Relaxed point defects in HgCd2Se3 (Cc)

Each is one defect in a periodic cell, named by the atoms that it adds and removes. Nearby atoms may have rearranged, and its site needn't be the most stable one. Unless it was free, the lattice is the bulk crystal's, which may come from another functional.

One Cd vacancy (Cd15Hg8Se24), relaxed in r2SCAN+rVV10:
47
Lattice="6.2462 -6.4851 -7.0659 6.2462 6.4851 -7.0659 8.7305 -6.4851 7.0616" pbc="T T T"
Cd 14.901 -3.055 -10.515
Hg 11.37 -1.161 -10.166
Se 13.887 -0.731 -9.853
Se 9.94 1.073 -9.665
Se 9.899 -3.303 -9.587
Cd 13.78 -0.903 -7.267
Hg 13.803 -5.383 -7.083
Cd 6.341 -1.123 -7.049
Hg 9.893 1.084 -6.982
Cd 6.304 3.325 -7.044
Cd 10.141 -3.272 -6.923
Se 12.698 -3.107 -6.295
Se 16.335 -5.406 -6.183
Se 8.783 -1.147 -6.087
Se 12.463 1.078 -6.129
Se 8.779 3.345 -6.129
Se 9.349 -5.396 -5.473
Hg 12.351 -7.499 -3.682
Cd 12.35 -3.248 -3.689
Cd 16.127 -9.632 -3.452
Se 10.7 -5.388 -3.473
Cd 16.213 -5.419 -3.541
Cd 12.419 1.063 -3.49
Cd 5.014 1.077 -3.406
Cd 5.077 -3.26 -3.297
Hg 8.493 -1.266 -3.328
Se 7.604 -3.632 -2.795
Se 7.543 1.136 -2.691
Se 11.214 -9.698 -2.64
Se 14.839 -7.495 -2.62
Se 14.811 -3.356 -2.617
Se 11.179 -1.115 -2.644
Se 3.727 -1.074 -2.53
Cd 7.513 -3.426 -0.216
Hg 14.375 -11.91 -0.035
Cd 11.264 -9.682 0.002
Cd 11.285 -1.126 -0.006
Cd 3.926 -1.016 0.136
Hg 11.322 -5.406 0.697
Se 6.48 -1.194 0.747
Se 9.951 -3.219 0.938
Se 13.718 -9.637 1.037
Se 9.96 -7.588 0.957
Se 13.888 -5.397 0.965
Se 13.707 -1.159 1.091
Hg 9.912 -7.702 3.681
Se 8.723 -5.4 4.471

One Cd vacancy (Cd15Hg8Se24, charge +2), relaxed in r2SCAN+rVV10:
47
Lattice="6.2462 -6.4851 -7.0659 6.2462 6.4851 -7.0659 8.7305 -6.4851 7.0616" pbc="T T T"
Cd 14.972 -3.193 -10.581
Hg 10.724 -1.067 -10.551
Se 13.923 -0.797 -9.953
Se 9.966 -3.338 -9.503
Se 9.96 1.163 -9.536
Cd 13.879 -0.817 -7.243
Cd 6.293 -1.075 -7.074
Hg 13.971 -5.234 -6.959
Cd 6.368 3.234 -6.988
Cd 10.016 -3.259 -6.806
Hg 10.083 0.974 -6.821
Se 12.618 -3.038 -6.325
Se 16.437 -5.399 -6.123
Se 8.723 -1.119 -6.051
Se 8.845 3.242 -6.143
Se 8.802 -5.533 -5.9
Hg 12.52 -8.114 -3.873
Se 9.633 -6.218 -3.768
Cd 12.785 -2.637 -3.768
Cd 16.243 -5.431 -3.502
Cd 16.186 -9.641 -3.355
Hg 8.379 -1.229 -3.356
Cd 12.517 1.033 -3.402
Cd 5.085 1.098 -3.428
Cd 5.172 -3.277 -3.309
Se 7.657 -3.591 -2.682
Se 14.852 -7.489 -2.626
Se 14.983 -3.296 -2.574
Se 3.837 -1.087 -2.64
Se 11.115 -1.068 -2.629
Se 7.558 1.144 -2.566
Se 11.201 -9.81 -2.499
Cd 7.489 -3.208 -0.134
Cd 3.781 -1.101 -0.024
Cd 11.335 -1.126 -0.02
Hg 14.629 -11.849 0.07
Cd 11.367 -9.653 0.15
Hg 11.272 -5.265 0.737
Se 6.336 -0.97 0.735
Se 10.02 -7.537 0.936
Se 13.843 -5.388 0.973
Se 6.359 -5.329 1.002
Se 9.925 -3.102 1.028
Se 13.781 -1.166 1.004
Se 13.813 -9.626 1.076
Hg 10.043 -7.628 3.654
Se 8.802 -5.414 4.534

One Cd vacancy (Cd15Hg8Se24, charge +4), loosely relaxed in r2SCAN+rVV10:
47
Lattice="6.2462 -6.4851 -7.0659 6.2462 6.4851 -7.0659 8.7305 -6.4851 7.0616" pbc="T T T"
Hg 10.607 -1.259 -10.642
Se 9.998 1.05 -9.677
Se 9.934 -3.456 -9.507
Hg 13.909 -5.413 -7
Cd 17.529 -3.304 -7.017
Hg 9.874 0.996 -7.044
Cd 9.916 -3.221 -6.841
Cd 13.63 -1.038 -6.536
Se 8.625 -5.56 -6.407
Se 8.656 3.233 -6.279
Se 12.445 -3.315 -6.176
Se 12.391 1.163 -6.163
Se 16.331 -5.444 -6.138
Se 8.626 -1.102 -6.113
Se 8.29 -6.268 -4.136
Hg 12.824 -7.967 -3.752
Cd 9.011 2.933 -3.77
Cd 5.106 -3.463 -3.616
Cd 12.62 -2.898 -3.633
Cd 4.974 1.013 -3.564
Cd 16.234 -5.39 -3.526
Hg 8.685 -0.794 -3.508
Cd 12.453 1.081 -3.495
Cd 16.195 -9.77 -3.389
Se 9.276 -4.71 -2.812
Se 3.909 -1.253 -2.753
Se 11.265 -9.693 -2.587
Se 15.052 -7.54 -2.565
Se 14.927 -3.336 -2.569
Se 11.171 -1.052 -2.591
Se 7.407 1.291 -2.575
Se 7.545 -3.071 -2.529
Hg 14.744 -11.919 -0.256
Cd 3.736 -1.217 -0.156
Cd 11.33 -1.101 0.026
Cd 14.87 -7.581 0.058
Cd 14.847 -3.29 0.067
Cd 7.429 -3.175 0.137
Hg 11.015 -5.367 0.654
Se 6.158 -0.968 0.844
Se 13.759 -9.79 0.863
Se 9.934 -7.684 0.853
Se 13.619 -5.439 0.876
Se 9.911 -3.095 1.002
Se 13.774 -1.1 0.976
Hg 10.109 -7.792 3.577
Se 8.754 -5.557 4.24

One Cd vacancy (Cd15Hg8Se24, charge +3, atomic moments summing to 0.6 μB), loosely relaxed in r2SCAN+rVV10:
47
Lattice="6.2462 -6.4851 -7.0659 6.2462 6.4851 -7.0659 8.7305 -6.4851 7.0616" pbc="T T T"
Hg 11.538 -1.618 -10.783
Cd 15.048 -3.195 -10.542
Se 9.931 -3.308 -9.69
Se 13.788 -1.03 -9.675
Hg 13.759 -5.38 -7.143
Cd 10.098 -3.252 -7.054
Cd 6.251 -0.952 -7.063
Hg 6.325 -5.474 -7.012
Cd 17.455 -3.218 -7.01
Cd 13.711 -1.118 -7.033
Hg 9.95 1.08 -6.42
Se 8.828 -5.421 -6.255
Se 16.284 -5.414 -6.212
Se 8.725 -1.172 -6.201
Se 12.526 1.072 -6.172
Se 8.713 3.324 -6.153
Se 12.535 -3.256 -6.14
Cd 15.649 -5.46 -3.735
Cd 8.754 -5.428 -3.638
Se 5.108 -3.052 -3.62
Hg 12.376 -7.595 -3.491
Cd 12.482 -3.216 -3.503
Hg 8.78 -1.015 -3.52
Cd 4.985 1.061 -3.53
Cd 12.546 1.061 -3.512
Se 11.204 -5.364 -2.69
Se 7.464 -3.236 -2.7
Se 3.737 -1.165 -2.725
Se 7.486 1.127 -2.71
Se 11.276 -9.797 -2.579
Se 14.942 -7.653 -2.618
Se 14.991 -3.25 -2.605
Se 11.264 -1.066 -2.642
Hg 11.215 -5.369 -0.051
Cd 14.948 -3.257 0.026
Cd 7.399 -3.208 0.026
Cd 3.835 -1.114 -0.002
Cd 11.165 -1.133 -0.015
Se 9.985 -7.541 0.835
Se 9.906 -3.252 0.821
Se 13.676 -1.074 0.842
Se 13.789 -9.677 0.944
Se 13.693 -5.376 0.904
Se 6.275 -1.035 0.898
Hg 9.783 -7.554 3.429
Cd 9.969 -3.239 3.434
Se 8.779 -5.36 4.464
